Relaxed structures from a DFT study of atomic N adsorbed on Co/Si-terminated CoSi2(110)

They can include metastable forms and reference structures, such as a clean host or a free molecule. Learned potentials proposed many of the starting structures, and made any amorphous part.

A slab (Co30NSi60), relaxed in rev-vdW-DF2 with the first 54 atoms held:
91
Lattice="11.3475 0 0 -3.7825 10.6985 0 0 0 22.5" pbc="T T F"
Co 0 0 6
Si 6.935 0.446 6
Si 9.456 1.337 6
Co 5.043 1.783 6
Si 0.63 2.229 6
Si 3.152 3.12 6
Co -1.261 3.566 6
Si 5.674 4.012 6
Si 8.195 4.904 6
Co 3.783 5.349 6
Si -0.63 5.795 6
Si 1.891 6.687 6
Co -2.522 7.132 6
Si 4.413 7.578 6
Si 6.935 8.47 6
Co 2.522 8.915 6
Si -1.891 9.361 6
Si 0.63 10.253 6
Si 1.261 0.446 7.891
Co 8.195 0.892 7.891
Si 3.783 1.337 7.891
Si 6.304 2.229 7.891
Co 1.891 2.675 7.891
Si 8.826 3.12 7.891
Si 0 4.012 7.891
Co 6.935 4.458 7.891
Si 2.522 4.904 7.891
Si 5.043 5.795 7.891
Co 0.63 6.241 7.891
Si 7.565 6.687 7.891
Si -1.261 7.578 7.891
Co 5.674 8.024 7.891
Si 1.261 8.47 7.891
Si 3.782 9.361 7.891
Co -0.63 9.807 7.891
Si 6.304 10.253 7.891
Co 0 0 9.783
Si 6.935 0.446 9.783
Si 9.456 1.337 9.783
Co 5.043 1.783 9.783
Si 0.63 2.229 9.783
Si 3.152 3.12 9.783
Co -1.261 3.566 9.783
Si 5.674 4.012 9.783
Si 8.195 4.904 9.783
Co 3.783 5.349 9.783
Si -0.63 5.795 9.783
Si 1.891 6.687 9.783
Co -2.522 7.132 9.783
Si 4.413 7.578 9.783
Si 6.935 8.47 9.783
Co 2.522 8.915 9.783
Si -1.891 9.361 9.783
Si 0.63 10.253 9.783
Co 1.891 2.675 11.603
Co 0.639 6.228 11.609
Co -0.639 9.82 11.609
Si 1.276 0.456 11.663
Co 8.195 0.883 11.68
Si 3.791 1.347 11.695
Si 6.291 2.224 11.703
Si 8.838 3.125 11.703
Si -0.009 4.002 11.695
Co 6.935 4.466 11.68
Si 2.506 4.894 11.663
Si 5.005 5.783 11.696
Si 7.607 6.7 11.697
Si -1.235 7.593 11.657
Co 5.674 8.024 11.745
Si 1.234 8.455 11.657
Si 3.741 9.348 11.696
Si 6.342 10.265 11.696
Co 0.104 0.078 13.528
Si 6.864 0.407 13.5
Si 9.525 1.34 13.496
Si 5.605 4.009 13.496
Si 8.266 4.942 13.5
Co 3.678 5.271 13.529
Co -2.385 7.147 13.52
Co 2.385 8.901 13.52
Co 5.026 1.786 13.578
Si 0.706 2.296 13.572
Si 3.077 3.053 13.57
Co -1.243 3.563 13.578
Si -0.547 5.775 13.568
Si 1.765 6.635 13.645
Si 4.153 7.484 13.556
Si 7.194 8.564 13.556
Si -1.765 9.413 13.645
Si 0.547 10.272 13.568
N 5.674 8.024 13.966

A slab (Co30NSi60), relaxed in rev-vdW-DF2 with the first 54 atoms held:
91
Lattice="11.3475 0 0 -3.7825 10.6985 0 0 0 22.5" pbc="T T F"
Co 0 0 6
Si 6.935 0.446 6
Si 9.456 1.337 6
Co 5.043 1.783 6
Si 0.63 2.229 6
Si 3.152 3.12 6
Co -1.261 3.566 6
Si 5.674 4.012 6
Si 8.195 4.904 6
Co 3.783 5.349 6
Si -0.63 5.795 6
Si 1.891 6.687 6
Co -2.522 7.132 6
Si 4.413 7.578 6
Si 6.935 8.47 6
Co 2.522 8.915 6
Si -1.891 9.361 6
Si 0.63 10.253 6
Si 1.261 0.446 7.891
Co 8.195 0.892 7.891
Si 3.783 1.337 7.891
Si 6.304 2.229 7.891
Co 1.891 2.675 7.891
Si 8.826 3.12 7.891
Si 0 4.012 7.891
Co 6.935 4.458 7.891
Si 2.522 4.904 7.891
Si 5.043 5.795 7.891
Co 0.63 6.241 7.891
Si 7.565 6.687 7.891
Si -1.261 7.578 7.891
Co 5.674 8.024 7.891
Si 1.261 8.47 7.891
Si 3.782 9.361 7.891
Co -0.63 9.807 7.891
Si 6.304 10.253 7.891
Co 0 0 9.783
Si 6.935 0.446 9.783
Si 9.456 1.337 9.783
Co 5.043 1.783 9.783
Si 0.63 2.229 9.783
Si 3.152 3.12 9.783
Co -1.261 3.566 9.783
Si 5.674 4.012 9.783
Si 8.195 4.904 9.783
Co 3.783 5.349 9.783
Si -0.63 5.795 9.783
Si 1.891 6.687 9.783
Co -2.522 7.132 9.783
Si 4.413 7.578 9.783
Si 6.935 8.47 9.783
Co 2.522 8.915 9.783
Si -1.891 9.361 9.783
Si 0.63 10.253 9.783
Co 8.184 0.893 11.649
Co 1.899 2.68 11.645
Co 6.947 4.46 11.625
Co 0.619 6.238 11.626
Co 5.665 8.019 11.646
Co -0.619 9.806 11.646
Si 1.26 0.444 11.684
Si 3.794 1.34 11.702
Si 6.278 2.242 11.718
Si 8.828 3.117 11.678
Si 0.001 4.011 11.675
Si 2.529 4.925 11.713
Si 5.037 5.772 11.713
Si 7.565 6.687 11.675
Si -1.262 7.581 11.678
Si 1.285 8.456 11.719
Si 3.77 9.358 11.701
Si 6.304 10.254 11.683
Co 0 -0.001 13.544
Si 6.933 0.452 13.525
Si 9.498 1.381 13.503
Si 0.572 2.238 13.505
Si 3.13 3.115 13.529
Co -1.277 3.618 13.546
Co 8.841 7.083 13.546
Si 4.432 7.583 13.527
Si 6.994 8.461 13.503
Si -1.929 9.319 13.505
Si 0.627 10.245 13.528
Co 5.026 1.777 13.591
Si 5.678 4.012 13.648
Si 7.946 4.816 13.616
Co 3.784 5.349 13.582
Si -0.382 5.885 13.617
Si 1.888 6.685 13.648
Co 2.538 8.922 13.591
N -1.891 5.349 14.364

A slab (Co30NSi60), relaxed in rev-vdW-DF2 with the first 54 atoms held:
91
Lattice="11.3475 0 0 -3.7825 10.6985 0 0 0 22.5" pbc="T T F"
Co 0 0 6
Si 6.935 0.446 6
Si 9.456 1.337 6
Co 5.043 1.783 6
Si 0.63 2.229 6
Si 3.152 3.12 6
Co -1.261 3.566 6
Si 5.674 4.012 6
Si 8.195 4.904 6
Co 3.783 5.349 6
Si -0.63 5.795 6
Si 1.891 6.687 6
Co -2.522 7.132 6
Si 4.413 7.578 6
Si 6.935 8.47 6
Co 2.522 8.915 6
Si -1.891 9.361 6
Si 0.63 10.253 6
Si 1.261 0.446 7.891
Co 8.195 0.892 7.891
Si 3.783 1.337 7.891
Si 6.304 2.229 7.891
Co 1.891 2.675 7.891
Si 8.826 3.12 7.891
Si 0 4.012 7.891
Co 6.935 4.458 7.891
Si 2.522 4.904 7.891
Si 5.043 5.795 7.891
Co 0.63 6.241 7.891
Si 7.565 6.687 7.891
Si -1.261 7.578 7.891
Co 5.674 8.024 7.891
Si 1.261 8.47 7.891
Si 3.782 9.361 7.891
Co -0.63 9.807 7.891
Si 6.304 10.253 7.891
Co 0 0 9.783
Si 6.935 0.446 9.783
Si 9.456 1.337 9.783
Co 5.043 1.783 9.783
Si 0.63 2.229 9.783
Si 3.152 3.12 9.783
Co -1.261 3.566 9.783
Si 5.674 4.012 9.783
Si 8.195 4.904 9.783
Co 3.783 5.349 9.783
Si -0.63 5.795 9.783
Si 1.891 6.687 9.783
Co -2.522 7.132 9.783
Si 4.413 7.578 9.783
Si 6.935 8.47 9.783
Co 2.522 8.915 9.783
Si -1.891 9.361 9.783
Si 0.63 10.253 9.783
Co 8.187 0.905 11.61
Co 6.935 4.458 11.604
Co 5.682 8.011 11.61
Si 1.219 0.435 11.697
Si 3.817 1.352 11.696
Si 6.318 2.238 11.666
Co 1.89 2.668 11.669
Si 8.836 3.131 11.697
Si -0.013 4.007 11.706
Si 2.535 4.908 11.706
Si 5.033 5.784 11.697
Co 0.632 6.248 11.669
Si 7.551 6.678 11.666
Si -1.296 7.564 11.696
Si 1.302 8.48 11.697
Si 3.808 9.375 11.66
Co -0.631 9.807 11.745
Si 6.279 10.239 11.66
Co 5.14 1.865 13.53
Si 0.578 2.197 13.511
Si 3.201 3.117 13.507
Si -0.68 5.798 13.507
Si 1.944 6.718 13.511
Co 8.729 7.05 13.53
Co 2.655 8.925 13.521
Co 7.432 10.689 13.521
Si 7.055 0.498 13.642
Si 9.374 1.359 13.566
Co 10.073 3.571 13.58
Si 5.746 4.081 13.57
Si 8.123 4.834 13.57
Co 3.797 5.344 13.58
Si 4.495 7.556 13.566
Si 6.814 8.418 13.642
Si -2.149 9.267 13.558
Si 0.889 10.347 13.558
N -0.63 9.806 13.969
